Relaxed structures: Fm-3m Rb2Te(111) on P63/mmc WSe2(0001)

4 cells of Rb2Te(111) on 13 of WSe2(0001), with [01-1] along [7-5-20]; the film is strained by −0.9% and −0.9% in the plane and +0.9% along its normal. The learned potential PET-MAD placed the film on the substrate, for up to three pairs of terminations. DFT then relaxed up to 6 Å on each side of the interface, with the rest of the substrate held and the rest of the film rigid, and the same atoms of each slab alone.

The interface (32 Rb, 104 Se, 16 Te and 52 W atoms), relaxed in r2SCAN+rVV10:
204
Lattice="-3.2993 11.4292 0 -8.2483 -8.5719 0 0 0 57.6" pbc="T T F"
Se -8.242 -4.769 6.996
Se -4.942 -4.769 6.996
Se -9.892 -1.912 6.996
Se -6.592 -1.912 6.996
Se -3.293 -1.912 6.996
Se -8.242 0.946 6.996
Se -4.942 0.946 6.996
Se -1.643 0.946 6.996
Se -9.892 3.803 6.996
Se -6.592 3.803 6.996
Se -3.293 3.803 6.996
Se -4.942 6.66 6.996
Se -3.293 9.518 6.996
W -8.245 -6.674 8.66
W -6.595 -3.817 8.66
W -8.245 -0.959 8.66
W -4.945 -0.959 8.66
W -1.646 -0.959 8.66
W -9.894 1.898 8.66
W -6.595 1.898 8.66
W -3.296 1.898 8.66
W -8.245 4.755 8.66
W -4.945 4.755 8.66
W -1.646 4.755 8.66
W -6.595 7.613 8.66
W -3.296 7.613 8.66
Se -8.245 -4.769 10.32
Se -4.945 -4.769 10.32
Se -9.894 -1.912 10.32
Se -6.595 -1.912 10.32
Se -3.296 -1.912 10.32
Se -8.245 0.945 10.32
Se -4.945 0.945 10.32
Se -1.646 0.945 10.32
Se -9.894 3.803 10.32
Se -6.595 3.803 10.32
Se -3.296 3.803 10.32
Se -4.945 6.66 10.32
Se -3.296 9.517 10.32
Se -8.248 -6.667 13.636
Se -6.599 -3.81 13.636
Se -8.248 -0.952 13.636
Se -4.949 -0.952 13.636
Se -1.65 -0.952 13.636
Se -9.898 1.905 13.636
Se -6.599 1.905 13.636
Se -3.299 1.905 13.636
Se -8.248 4.762 13.636
Se -4.949 4.762 13.636
Se -1.65 4.762 13.636
Se -6.599 7.619 13.636
Se -3.299 7.619 13.636
W -8.248 -4.762 15.302
W -4.949 -4.762 15.302
W -9.898 -1.905 15.302
W -6.599 -1.905 15.302
W -3.299 -1.905 15.302
W -8.248 0.952 15.302
W -4.949 0.952 15.302
W -1.65 0.952 15.302
W -9.898 3.81 15.302
W -6.599 3.81 15.302
W -3.299 3.81 15.302
W -4.949 6.667 15.302
W -3.299 9.524 15.302
Se -8.248 -6.667 16.969
Se -6.599 -3.81 16.969
Se -8.248 -0.952 16.969
Se -4.949 -0.952 16.969
Se -1.65 -0.952 16.969
Se -9.898 1.905 16.969
Se -6.599 1.905 16.969
Se -3.299 1.905 16.969
Se -8.248 4.762 16.969
Se -4.949 4.762 16.969
Se -1.65 4.762 16.969
Se -6.599 7.619 16.969
Se -3.299 7.619 16.969
Se -8.248 -4.762 20.178
Se -4.949 -4.762 20.178
Se -9.898 -1.905 20.178
Se -6.599 -1.905 20.178
Se -3.299 -1.905 20.178
Se -8.248 0.952 20.178
Se -4.949 0.952 20.178
Se -1.65 0.952 20.178
Se -9.898 3.81 20.178
Se -6.599 3.81 20.178
Se -3.299 3.81 20.178
Se -4.949 6.667 20.178
Se -3.299 9.524 20.178
W -8.248 -6.667 21.844
W -6.599 -3.81 21.844
W -8.248 -0.952 21.844
W -4.949 -0.952 21.844
W -1.65 -0.952 21.844
W -9.898 1.905 21.844
W -6.599 1.905 21.844
W -3.299 1.905 21.844
W -8.248 4.762 21.844
W -4.949 4.762 21.844
W -1.65 4.762 21.844
W -6.599 7.619 21.844
W -3.299 7.619 21.844
Se -8.248 -4.762 23.51
Se -4.949 -4.762 23.51
Se -9.898 -1.905 23.51
Se -6.599 -1.905 23.51
Se -3.299 -1.905 23.51
Se -8.248 0.952 23.51
Se -4.949 0.952 23.51
Se -1.65 0.952 23.51
Se -9.898 3.81 23.51
Se -6.599 3.81 23.51
Se -3.299 3.81 23.51
Se -4.949 6.667 23.51
Se -3.299 9.524 23.51
Se -8.266 -6.679 26.8
Se -6.614 -3.821 26.795
Se -8.268 -0.961 26.799
Se -4.97 -0.958 26.799
Se -1.667 -0.964 26.788
Se -9.915 1.893 26.799
Se -6.62 1.897 26.793
Se -3.317 1.897 26.792
Se -8.265 4.757 26.794
Se -4.963 4.754 26.798
Se -1.666 4.755 26.79
Se -6.622 7.61 26.796
Se -3.317 7.613 26.8
W -8.268 -4.762 28.458
W -4.969 -4.772 28.47
W -9.915 -1.92 28.464
W -6.621 -1.921 28.462
W -3.311 -1.914 28.458
W -8.264 0.945 28.467
W -1.678 0.932 28.46
W -4.969 0.957 28.461
W -9.904 3.797 28.461
W -6.62 3.799 28.458
W -3.304 3.799 28.463
W -4.973 6.664 28.461
W -3.323 9.521 28.466
Se -8.267 -6.685 30.103
Se -6.618 -3.822 30.14
Se -8.263 -0.964 30.131
Se -4.973 -0.952 30.108
Se -1.671 -0.962 30.14
Se -9.916 1.897 30.135
Se -6.617 1.897 30.136
Se -3.317 1.897 30.138
Se -8.264 4.754 30.139
Se -4.957 4.757 30.112
Se -1.666 4.752 30.14
Se -6.62 7.612 30.136
Se -3.324 7.609 30.125
Rb -4.194 -1.77 33.343
Rb -10.027 -0.26 33.271
Rb -5.987 3.959 33.308
Rb -8.405 -5.913 33.41
Te -5.091 -5.054 34.496
Te -0.935 -0.727 34.469
Te -6.72 0.621 34.455
Te -2.671 4.987 34.462
Rb -7.584 -2.662 35.743
Rb -3.45 1.628 35.724
Rb -9.194 3.028 35.744
Rb -5.089 7.356 35.744
Rb -5.092 -5.043 38.165
Rb -0.968 -0.757 38.165
Rb -6.741 0.672 38.165
Rb -2.617 4.958 38.165
Te -7.565 -2.663 39.416
Te -3.441 1.623 39.416
Te -9.215 3.051 39.416
Te -5.09 7.337 39.416
Rb -8.39 -5.998 40.669
Rb -4.266 -1.712 40.669
Rb -10.039 -0.283 40.669
Rb -5.915 4.003 40.669
Rb -7.566 -2.661 43.109
Rb -3.442 1.625 43.109
Rb -9.216 3.053 43.109
Rb -5.092 7.339 43.109
Te -8.39 -5.997 44.36
Te -4.266 -1.711 44.36
Te -10.04 -0.282 44.36
Te -5.915 4.004 44.36
Rb -5.09 -5.045 45.613
Rb -0.966 -0.759 45.613
Rb -6.74 0.669 45.613
Rb -2.616 4.955 45.613
Rb -8.396 -5.989 48.033
Rb -4.272 -1.703 48.033
Rb -10.046 -0.274 48.033
Rb -5.921 4.012 48.033
Te -5.097 -5.045 49.326
Te -0.973 -0.758 49.326
Te -6.746 0.67 49.326
Te -2.622 4.956 49.326
Rb -7.57 -2.664 50.541
Rb -3.446 1.622 50.541
Rb -9.22 3.051 50.541
Rb -5.096 7.337 50.541

The strained slab of Fm-3m Rb2Te(111) alone (32 Rb and 16 Te atoms), relaxed in r2SCAN+rVV10:
48
Lattice="-3.2993 11.4292 0 -8.2483 -8.5719 0 0 0 30.72" pbc="T T F"
Rb -8.399 -5.989 6.716
Rb -4.277 -1.7 6.71
Rb -10.056 -0.278 6.703
Rb -5.924 4.011 6.709
Te -5.104 -5.039 7.93
Te -0.981 -0.75 7.932
Te -6.755 0.673 7.929
Te -2.634 4.965 7.933
Rb -7.58 -2.668 9.226
Rb -3.45 1.63 9.229
Rb -9.214 3.051 9.229
Rb -5.106 7.353 9.232
Rb -5.089 -5.046 11.641
Rb -0.965 -0.76 11.641
Rb -6.739 0.669 11.641
Rb -2.615 4.955 11.641
Te -7.562 -2.666 12.892
Te -3.438 1.619 12.892
Te -9.212 3.048 12.892
Te -5.088 7.334 12.892
Rb -8.387 -6.001 14.145
Rb -4.263 -1.715 14.145
Rb -10.037 -0.286 14.145
Rb -5.912 4 14.145
Rb -7.563 -2.664 16.585
Rb -3.439 1.621 16.585
Rb -9.213 3.05 16.585
Rb -5.089 7.336 16.585
Te -8.387 -6 17.835
Te -4.263 -1.714 17.835
Te -10.037 -0.286 17.835
Te -5.913 4.001 17.835
Rb -5.088 -5.048 19.088
Rb -0.964 -0.762 19.088
Rb -6.737 0.666 19.088
Rb -2.613 4.952 19.088
Rb -8.393 -5.992 21.509
Rb -4.269 -1.706 21.509
Rb -10.043 -0.277 21.509
Rb -5.919 4.009 21.509
Te -5.094 -5.048 22.802
Te -0.97 -0.762 22.802
Te -6.744 0.667 22.802
Te -2.62 4.953 22.802
Rb -7.568 -2.667 24.017
Rb -3.444 1.619 24.017
Rb -9.217 3.048 24.017
Rb -5.093 7.333 24.017
